Relaxed surfaces of SbSiTe3 (P-31m)

Miller indices refer to the conventional cell with roughly a = 7.2 Å, c = 7.4 Å. A slab's termination, or an adsorbate's site, needn't be the most stable one. Unless it was free, the lattice is the bulk crystal's, which may come from another functional.

A (0001) slab with H added as an adsorbate (1 H, 2 Sb, 2 Si and 6 Te atoms, net moment 1 μB), relaxed in RPBE with the first 6 atoms held:
11
Lattice="7.2077 0 0 -3.6038 6.242 0 0 0 18.2604" pbc="T T F"
Te 4.81 0 5.872
Te 1.199 2.076 5.872
Te -2.405 4.166 5.872
Si 0 0 6.714
Sb 3.604 2.081 7.88
Sb 0 4.161 7.88
Si 7.117 0.126 9.073
H -0.756 5.426 9.108
Te 5.875 2.184 9.885
Te 2.396 4.223 9.851
Te 2.074 0.547 10.335

A (0001) slab with H added as an adsorbate (1 H, 2 Sb, 2 Si and 6 Te atoms), relaxed in RPBE with the first 6 atoms held:
11
Lattice="7.2077 0 0 -3.6038 6.242 0 0 0 18.2604" pbc="T T F"
Te 4.81 0 5.872
Te 1.199 2.076 5.872
Te -2.405 4.166 5.872
Si 0 0 6.714
Sb 3.604 2.081 7.88
Sb 0 4.161 7.88
Si 7.128 0 9.08
Te 5.933 2.108 9.842
Te 2.329 4.133 9.84
Te -1.499 6.232 10.45
H -2.48 6.204 11.864

A (0001) slab with H added as an adsorbate (1 H, 2 Sb, 2 Si and 6 Te atoms), relaxed in RPBE with the first 6 atoms held:
11
Lattice="7.2077 0 0 -3.6038 6.242 0 0 0 18.2604" pbc="T T F"
Te 4.81 0 5.872
Te 1.199 2.076 5.872
Te -2.405 4.166 5.872
Si 0 0 6.714
Sb 3.604 2.081 7.88
Sb 0 4.161 7.88
Si 0.001 0.001 9.393
Te 5.897 2.265 9.783
Te 2.295 3.978 9.784
Te -0.985 6.24 9.782
H 0.003 0.002 10.911

A (0001) slab with H added as an adsorbate (1 H, 2 Sb, 2 Si and 6 Te atoms, net moment 1 μB), relaxed in RPBE with the first 6 atoms held:
11
Lattice="7.2077 0 0 -3.6038 6.242 0 0 0 18.2604" pbc="T T F"
Te 4.81 0 5.872
Te 1.199 2.076 5.872
Te -2.405 4.166 5.872
Si 0 0 6.714
Sb 3.604 2.081 7.88
Sb 0 4.161 7.88
H 7.205 0 8.218
Te 5.943 2.188 9.999
Te 2.342 4.056 9.999
Te -1.076 6.241 9.999
Si 0.001 0.001 10.271

A (0001) slab (2 Sb, 2 Si and 6 Te atoms), relaxed in RPBE with the first 6 atoms held:
10
Lattice="7.2077 0 0 -3.6038 6.242 0 0 0 18.2604" pbc="T T F"
Te 4.81 0 5.872
Te 1.199 2.076 5.872
Te -2.405 4.166 5.872
Si 0 0 6.714
Sb 3.604 2.081 7.88
Sb 0 4.161 7.88
Si 3.604 6.235 9.042
Te 6.011 2.071 9.883
Te 2.406 4.158 9.888
Te -1.207 6.236 9.896
